Relaxed structures from a DFT study of self-trapped holes (a peroxide at charge +2) in amorphous In-Zn oxide (In:Zn = 2:1)

They can include metastable forms and reference structures, such as a clean host or a free molecule. Learned potentials proposed many of the starting structures, and made any amorphous part.

A periodic cell (In48O96Zn24), relaxed in r2SCAN:
168
Lattice="13.0295 0 0 0 13.0295 0 0 0 13.0295" pbc="T T T"
O 0.414 11.8 0.061
O 0.159 2.251 0.192
In 9.01 6.281 0.152
O 10.957 5.306 0.398
O 9.421 2.68 0.461
O 6.891 6.228 0.535
O 0.367 6.719 0.591
In 2.147 2.263 0.757
Zn 1.704 5.281 0.794
O 10.153 7.973 0.799
O 3.217 6.571 0.874
O 8.082 9.746 0.926
In 12.339 10.326 0.995
In 7.932 1.318 1.066
O 4.242 1.917 1.053
O 5.294 10.173 1.139
Zn 2.072 11.878 1.074
In 12.417 0.563 1.211
In 6.458 8.28 1.225
Zn 4.726 13.027 1.331
In 1.752 8.233 1.386
O 6.659 12.583 1.544
In 6.995 4.397 1.559
In 10.677 3.725 1.822
In 11.705 6.83 1.834
O 1.52 0.573 1.915
O 11.413 11.886 1.941
O 2.26 3.96 2.037
O 8.905 5.047 2.243
O 2.216 10.24 2.187
O 12.755 8.794 2.287
Zn 9.227 9.044 2.445
O 6.792 2.439 2.469
O 11.536 1.97 2.597
Zn 4.773 2.784 2.696
In 3.928 6.312 2.793
O 5.364 4.718 2.86
O 8.742 0.427 2.971
O 11.845 5.048 3.035
O 7.767 7.846 2.985
O 5.077 8.058 2.969
In 4.304 10.235 2.983
O 4.153 12.375 3.057
O 2.046 7.202 3.238
O 10.482 7.727 3.419
In 7.417 11.757 3.369
Zn 10.251 12.15 3.39
Zn 2.636 0.484 3.548
O 9.145 10.56 3.819
O 3.403 2.262 4
Zn 2.315 3.881 3.957
In 8.989 6.308 3.952
Zn 1.714 10.578 4.13
In 7.564 1.789 4.337
O 6.046 10.461 4.31
In 12.02 8.723 4.381
In 10.998 1.822 4.588
O 9.218 2.935 4.641
In 6.439 8.285 4.621
O 3.654 5.5 4.739
O 3.306 9.715 4.765
O 1.593 12.459 4.76
O 11.074 12.868 4.967
In 5.612 4.865 5.079
In 12.286 4.989 5.077
O 7.172 6.232 5.122
O 0.083 10.288 5.114
O 7.08 12.921 5.227
O 5.999 2.843 5.33
In 1.935 6.729 5.255
O 12.867 7.036 5.316
Zn 12.825 12.352 5.328
O 1.339 4.545 5.486
Zn 4.326 1.862 5.636
O 10.245 5.739 5.593
Zn 5.36 11.796 5.615
Zn 9.28 9.968 5.795
O 11.67 3.205 5.955
O 7.843 8.698 6.115
O 10.96 9.092 6.194
O 4.182 0.076 6.276
In 9.66 3.861 6.517
Zn 2.312 12.703 6.576
O 1.36 1.568 6.723
O 5.204 8.052 6.696
In 3.585 9.44 6.763
O 7.76 4.261 7.107
In 11.149 7.138 7.078
O 2.43 7.551 7.116
O 9.57 1.105 7.225
O 5.433 5.329 7.213
In 2.036 3.495 7.284
In 7.438 6.319 7.341
In 12.908 10.101 7.31
O 1.99 10.64 7.321
O 9.158 11.271 7.285
In 7.84 12.963 7.25
Zn 6.592 9.341 7.386
O 12.594 12.22 7.363
O 3.996 2.694 7.452
O 5.238 10.806 7.452
O 12.607 5.545 7.695
Zn 10.733 12.596 7.709
In 6.048 3.319 7.77
O 6.41 1.261 7.954
O 9.312 6.878 8.034
In 4.132 6.635 8.131
Zn 4.368 0.803 8.191
O 12.606 8.245 8.165
Zn 0.999 6.726 8.438
In 0.614 0.864 8.53
O 10.136 3.956 8.522
O 2.633 5.194 8.635
O 2.579 12.999 8.735
Zn 9.907 2.06 8.842
In 12.135 3.932 8.909
O 11.85 1.717 9.223
O 1.106 3.087 9.24
O 7.084 9.553 9.206
Zn 2.076 11.004 9.221
In 8.981 10.633 9.374
O 7.564 12.335 9.355
O 6.9 6.427 9.579
In 5.585 11.3 9.557
O 0.257 10.437 9.698
O 10.633 12.084 9.722
O 4.193 7.863 9.819
O 6.184 3.178 9.869
O 10.099 8.999 9.997
O 4.981 0.3 10.1
In 9.276 6.827 10.066
In 6.889 1.24 10.212
In 12.255 8.587 10.264
O 0.935 7.228 10.363
O 3.538 10.935 10.405
O 8.969 1.907 10.495
In 2.6 4.092 10.488
In 6.303 8.239 10.642
O 0.832 0.311 10.686
O 11.241 6.802 10.842
Zn 2.555 8.057 10.856
In 3.035 0.132 10.968
O 11.632 3.807 11.04
In 6.678 4.783 11.036
In 12.425 11.752 11.115
In 9.523 0.031 11.291
In 12.589 1.943 11.285
O 4.458 4.818 11.448
O 8.751 5.092 11.392
O 5.968 10.467 11.448
O 3.071 2.246 11.632
Zn 9.707 3.407 11.646
O 8.859 11.093 11.643
O 8.231 7.801 11.672
In 12.521 5.609 11.9
O 1.341 4.634 12.018
O 11.712 9.865 12.09
O 7.56 0.386 12.209
O 11.359 0.375 12.194
In 9.642 9.27 12.219
Zn 4.774 2.895 12.403
O 5.247 8.086 12.435
In 4.088 10.154 12.399
Zn 4.428 6.396 12.461
O 2.345 9.02 12.518
O 6.576 3.41 12.755
In 7.126 11.327 12.923
O 3.569 12.27 12.886

A periodic cell (In48O96Zn24, charge +1, net moment 1 μB), relaxed in HSE06:
168
Lattice="13.0295 0 0 0 13.0295 0 0 0 13.0295" pbc="T T T"
In 9.037 6.302 0.101
O 0.398 11.768 0.106
O 0.242 2.21 0.227
O 9.429 2.693 0.319
O 10.98 5.349 0.316
O 6.907 6.237 0.487
O 0.4 6.719 0.64
In 7.681 1.638 0.749
In 2.2 2.195 0.818
Zn 1.716 5.245 0.806
O 10.159 7.988 0.794
O 3.215 6.571 0.966
O 8.116 9.765 0.993
In 12.296 10.309 1.007
O 4.299 1.902 1.093
O 5.367 10.256 1.133
Zn 2.07 11.84 1.062
In 12.425 0.534 1.238
In 6.534 8.311 1.19
Zn 4.832 13.018 1.406
In 1.76 8.228 1.46
In 10.702 3.716 1.646
In 6.988 4.503 1.628
O 6.864 12.728 1.605
In 11.693 6.815 1.79
O 1.559 0.519 1.97
O 2.28 3.912 2.049
O 11.505 11.849 2.073
O 8.939 5.055 2.157
O 12.791 8.802 2.293
O 2.302 10.247 2.265
O 11.492 1.983 2.485
O 6.813 2.491 2.473
Zn 9.309 9.003 2.465
Zn 4.782 2.813 2.733
O 5.363 4.763 2.898
O 11.821 4.998 2.924
In 3.932 6.355 2.874
O 7.856 7.76 2.917
In 4.384 10.199 2.936
O 5.125 8.08 2.984
O 4.298 12.396 3.177
O 9.002 0.416 3.437
O 2.139 7.348 3.402
O 10.557 7.662 3.434
In 7.623 11.821 3.427
Zn 2.661 0.421 3.593
Zn 10.496 11.952 3.649
In 9.061 6.199 3.925
O 9.242 10.475 3.907
O 3.449 2.181 4.042
Zn 2.34 3.768 3.967
O 6.232 10.423 4.124
Zn 1.721 10.698 4.132
In 10.58 1.717 4.306
In 7.458 1.804 4.351
In 12.192 8.566 4.383
In 6.631 8.34 4.498
O 9.009 3.088 4.581
O 3.6 5.398 4.74
In 12.168 4.745 4.937
O 3.592 10.34 4.894
O 1.595 12.486 4.896
In 5.607 4.914 5.122
O 7.178 6.265 5.074
Zn 5.093 11.904 5.082
O 11.345 12.962 5.073
O 6.895 12.969 5.156
In 1.788 6.456 5.26
O 12.758 6.756 5.301
O 0.708 9.569 5.306
O 5.939 2.897 5.372
O 1.259 4.353 5.476
O 10.226 5.635 5.598
Zn 0.079 0.363 5.692
Zn 4.336 1.823 5.715
O 11.516 2.977 5.71
Zn 9.284 9.799 5.885
O 11.076 9.09 6.101
O 7.716 8.635 6.248
O 4.234 0.001 6.394
In 9.6 3.735 6.5
In 3.103 9.167 6.454
Zn 2.45 12.367 6.703
O 1.16 1.562 6.79
O 4.907 8.289 6.938
In 11.243 7.034 7.04
Zn 10.674 12.57 7.003
O 9.386 1.037 7.097
O 7.745 4.324 7.134
O 2.312 7.33 7.072
O 5.442 5.46 7.221
In 12.911 10.107 7.237
O 9.14 11.257 7.216
In 7.618 12.871 7.21
In 1.981 3.472 7.345
In 7.516 6.378 7.302
Zn 6.38 9.441 7.387
O 12.578 12.189 7.394
O 3.942 2.709 7.467
O 2.03 10.554 7.488
O 5.831 11.377 7.519
In 6.023 3.408 7.786
O 12.619 5.475 7.811
O 6.394 1.356 7.987
O 9.403 6.872 8.015
In 4.105 6.685 8.218
O 12.588 8.262 8.164
Zn 4.372 0.851 8.266
O 10.178 3.715 8.442
Zn 0.956 6.682 8.534
In 0.619 0.761 8.65
O 2.665 5.174 8.71
Zn 9.995 1.785 8.763
O 2.582 12.969 8.752
In 12.125 3.846 8.955
O 6.982 9.684 9.185
O 11.902 1.669 9.32
O 1.143 3.045 9.27
In 9.062 10.784 9.351
Zn 2.098 10.93 9.378
O 7.652 12.423 9.392
O 6.935 6.543 9.57
In 5.711 11.449 9.746
O 0.282 10.425 9.812
O 6.202 3.28 9.881
O 10.658 12.108 9.885
In 9.246 6.943 10.042
O 4.14 7.767 9.993
O 10.029 9.082 9.99
In 6.948 1.347 10.145
O 5.001 0.397 10.154
In 12.193 8.64 10.24
O 9.023 1.901 10.445
O 0.853 7.237 10.435
In 2.614 4.075 10.528
O 3.631 11.003 10.471
In 6.282 8.307 10.65
O 0.883 0.29 10.779
O 11.184 6.888 10.874
In 3.073 0.15 11.032
In 6.68 4.873 11.047
Zn 2.482 8.011 10.99
O 11.693 3.836 11.051
In 12.395 11.761 11.161
O 8.737 5.148 11.342
In 9.534 0.083 11.369
In 12.608 1.94 11.356
Zn 9.731 3.463 11.492
O 4.517 4.831 11.55
O 6.04 10.486 11.54
O 3.089 2.263 11.682
O 8.212 7.865 11.684
In 12.561 5.711 11.841
O 8.863 11.174 11.77
O 1.36 4.712 12.002
O 7.458 0.437 12.113
O 11.672 9.871 12.123
In 9.614 9.322 12.231
O 11.378 0.405 12.283
Zn 4.78 2.943 12.447
In 4.133 10.167 12.431
Zn 4.445 6.435 12.547
O 5.276 8.126 12.483
O 2.396 9.037 12.619
O 6.617 3.388 12.843
In 7.174 11.381 13.026
O 3.616 12.283 12.963
